Relaxed point defects in MgK6Si8 (Pa-3)

Each is one defect in a periodic cell, named by the atoms that it adds and removes. Nearby atoms may have rearranged, and its site needn't be the most stable one. Unless it was free, the lattice is the bulk crystal's, which may come from another functional.

One Mg vacancy (K48Mg7Si64, charge -2), relaxed in r2SCAN:
119
Lattice="12.6516 12.6516 0 12.6516 0 -12.6516 0 12.6516 -12.6516" pbc="T T T"
Si 13.649 13.185 -22.886
Si 15.107 15.106 -22.852
Si 17.999 19.492 -22.85
K 10.5 12.099 -22.361
K 21.182 18.394 -22.152
Si 22.923 21.392 -21.374
K 12.122 15.748 -21.222
K 19.605 22.137 -21.185
Si 12.167 8.777 -19.965
Si 19.491 15.104 -19.956
K 15.785 14.843 -19.627
K 15.804 21.179 -19.562
Si 8.779 13.632 -19.489
Si 22.86 19.968 -19.478
Si 16.514 11.666 -18.483
Si 15.104 17.998 -18.463
K 9.522 10.477 -18.413
K 22.135 16.772 -18.349
Si 13.161 16.532 -17.987
Si 18.479 22.859 -17.989
K 13.262 9.493 -16.796
K 18.394 15.803 -16.773
Si 16.571 10.249 -16.588
Si 15.054 16.587 -16.571
Si 16.582 22.92 -16.567
Si 13.63 5.813 -16.524
Si 17.987 12.141 -16.532
Si 5.338 12.165 -16.528
Si 13.637 18.483 -16.513
K 14.851 13.262 -15.864
K 10.477 6.892 -15.783
K 8.507 13.262 -15.81
K 10.461 19.627 -15.785
K 16.772 19.605 -15.82
K 21.223 13.182 -15.743
Si 11.665 12.151 -15.101
Si 8.716 16.572 -15.054
Si 19.967 18.478 -15.096
Si 10.253 10.254 -15.049
Si 21.391 16.582 -15.033
K 12.041 15.864 -14.852
K 12.097 2.935 -14.803
K 6.891 9.521 -14.827
K 19.625 9.517 -14.842
Si 12.124 22.891 -13.653
Si 12.151 10.202 -13.638
Si 6.821 16.514 -13.637
Si 19.491 16.524 -13.63
K 15.863 10.451 -13.263
K 15.81 16.796 -13.261
K 15.744 4.079 -13.181
K 2.941 10.498 -13.209
Si 10.201 11.665 -13.152
Si 22.897 11.657 -13.182
Si 8.771 17.989 -13.162
Si 8.777 5.34 -13.138
Mg 6.326 6.326 -12.652
Mg 12.652 12.652 -12.652
Si 15.102 13.638 -12.151
Si 16.527 19.964 -12.166
Si 16.532 7.316 -12.141
Si 2.409 13.648 -12.121
K 22.364 14.807 -12.094
K 9.56 21.226 -12.123
K 9.493 8.508 -12.042
K 9.441 14.853 -12.04
Si 13.181 2.414 -11.651
Si 5.813 8.78 -11.673
Si 18.482 8.79 -11.666
Si 13.152 15.102 -11.666
K 13.262 9.44 -10.451
K 5.679 15.786 -10.461
K 18.412 15.783 -10.477
K 13.207 22.368 -10.501
Si 3.912 8.722 -10.271
Si 15.05 15.05 -10.254
Si 5.336 6.826 -10.208
Si 16.587 8.732 -10.249
Si 13.638 13.153 -10.202
K 4.08 12.123 -9.56
K 8.531 5.699 -9.483
K 14.843 5.677 -9.518
K 16.796 12.042 -9.493
K 14.826 18.412 -9.521
K 10.452 12.041 -9.439
Si 11.666 6.821 -8.79
Si 19.965 13.139 -8.776
Si 7.316 13.162 -8.771
Si 11.674 19.491 -8.78
Si 8.722 2.383 -8.737
Si 10.249 8.717 -8.732
Si 8.732 15.055 -8.715
K 6.909 9.501 -8.53
K 12.041 15.811 -8.507
Si 6.825 2.445 -7.315
Si 12.142 8.772 -7.317
K 3.168 8.531 -6.954
K 15.782 14.827 -6.891
Si 10.199 7.306 -6.84
Si 8.79 13.637 -6.82
Mg 6.326 0 -6.326
Mg 0 6.326 -6.326
Mg 12.651 6.326 -6.326
Mg 6.326 12.652 -6.326
Si 2.444 5.335 -5.826
Si 16.525 11.672 -5.815
K 9.499 4.124 -5.741
K 9.518 10.461 -5.676
Si 5.812 10.199 -5.347
Si 13.137 16.526 -5.339
K 5.698 3.167 -4.118
K 13.181 9.555 -4.082
Si 2.38 3.912 -3.929
K 4.122 6.91 -3.152
K 14.803 13.204 -2.942
Si 7.305 5.812 -2.453
Si 10.196 10.199 -2.45
Si 11.654 12.119 -2.42
Mg 6.326 6.326 0

One K vacancy (K47Mg8Si64, charge -1), relaxed in r2SCAN:
119
Lattice="12.6516 12.6516 0 12.6516 0 -12.6516 0 12.6516 -12.6516" pbc="T T T"
Si 13.614 13.175 -22.851
Si 15.035 15.064 -22.911
Si 18.025 19.444 -22.848
K 10.433 12.092 -22.115
K 21.263 18.318 -22.115
Si 22.873 21.471 -21.323
K 12.018 15.826 -21.173
K 19.567 22.077 -21.126
Si 19.371 15.058 -20.013
Si 12.115 8.857 -19.908
K 15.77 14.83 -19.585
K 15.782 21.211 -19.579
Si 22.842 20.001 -19.469
Si 8.738 13.692 -19.45
Mg 18.889 12.627 -18.998
K 22.423 16.642 -18.592
Si 16.467 11.621 -18.465
Si 15.073 18.014 -18.515
K 9.476 10.527 -18.345
Si 13.12 16.556 -18.013
Si 18.434 22.882 -17.996
K 18.409 15.916 -16.888
K 13.244 9.509 -16.776
Si 16.554 10.226 -16.562
Si 15.034 16.594 -16.625
Si 16.55 22.926 -16.566
Si 13.659 5.895 -16.538
Si 17.966 12.121 -16.54
Si 5.318 12.165 -16.516
Si 13.628 18.496 -16.55
K 10.433 6.965 -15.903
K 14.84 13.251 -15.842
K 21.11 13.3 -15.791
K 10.454 19.599 -15.793
K 16.761 19.592 -15.832
K 8.48 13.277 -15.747
Si 11.639 12.142 -15.126
Si 8.746 16.582 -15.064
Si 21.382 16.655 -15.139
Si 19.947 18.529 -15.116
Si 10.197 10.27 -15.028
K 12.046 3.263 -14.845
K 6.895 9.508 -14.837
K 19.553 9.501 -14.836
K 12.072 15.809 -14.847
Si 12.118 10.2 -13.654
Si 6.853 16.506 -13.653
Si 19.5 16.535 -13.702
Si 12.115 22.882 -13.625
K 15.816 4.13 -13.262
K 15.775 10.383 -13.264
K 15.856 16.732 -13.313
Si 8.782 5.365 -13.197
K 3.128 10.434 -13.24
Si 8.792 17.992 -13.168
Si 10.206 11.701 -13.139
Si 22.815 11.69 -13.14
Mg 12.681 12.649 -12.694
Mg 25.271 12.678 -12.65
Mg 18.969 18.968 -12.659
Mg 6.349 18.955 -12.648
Si 15.153 13.58 -12.307
Si 2.428 13.644 -12.15
Si 16.494 19.924 -12.178
Si 16.553 7.275 -12.145
K 22.125 14.889 -12.062
K 9.486 8.568 -12.04
K 9.616 14.912 -11.97
K 9.509 21.174 -12.003
Si 13.138 2.471 -11.67
Si 5.782 8.743 -11.663
Si 18.483 8.758 -11.653
Si 13.216 15.058 -11.663
K 13.241 9.526 -10.454
K 5.732 15.749 -10.498
K 18.405 15.809 -10.492
Si 15.189 14.961 -10.393
K 13.231 22.169 -10.42
Si 3.872 8.668 -10.268
Si 13.773 13.088 -10.287
Si 5.277 6.771 -10.214
Si 16.588 8.674 -10.241
K 16.878 12.019 -9.606
K 14.626 18.17 -9.585
K 14.833 5.731 -9.508
K 8.504 5.76 -9.496
K 4.094 12.02 -9.504
K 10.664 12.269 -9.238
Si 11.644 6.889 -8.788
Si 7.275 13.079 -8.774
Si 19.966 13.165 -8.759
Si 11.654 19.597 -8.778
Si 8.7 2.429 -8.714
Si 10.236 8.792 -8.717
Si 8.659 14.997 -8.715
K 6.902 9.484 -8.548
Si 6.777 2.479 -7.337
Si 12.125 8.82 -7.297
K 15.401 14.753 -7.053
K 3.13 8.481 -6.959
Si 10.173 7.352 -6.837
Si 8.661 13.633 -6.789
Mg 12.663 18.989 -6.374
Mg 12.621 6.356 -6.342
Mg 18.92 12.698 -6.328
Si 2.464 5.336 -5.832
Si 16.482 11.701 -5.802
K 9.413 4.182 -5.731
K 9.415 10.475 -5.706
Si 5.776 10.164 -5.352
Si 13.146 16.575 -5.316
K 5.666 3.19 -4.184
K 13.224 9.53 -4.12
Si 2.388 3.974 -3.902
K 4.154 6.928 -3.202
K 14.824 13.299 -3.155
Si 7.315 5.814 -2.46
Si 10.218 10.278 -2.384
Si 11.625 12.179 -2.443
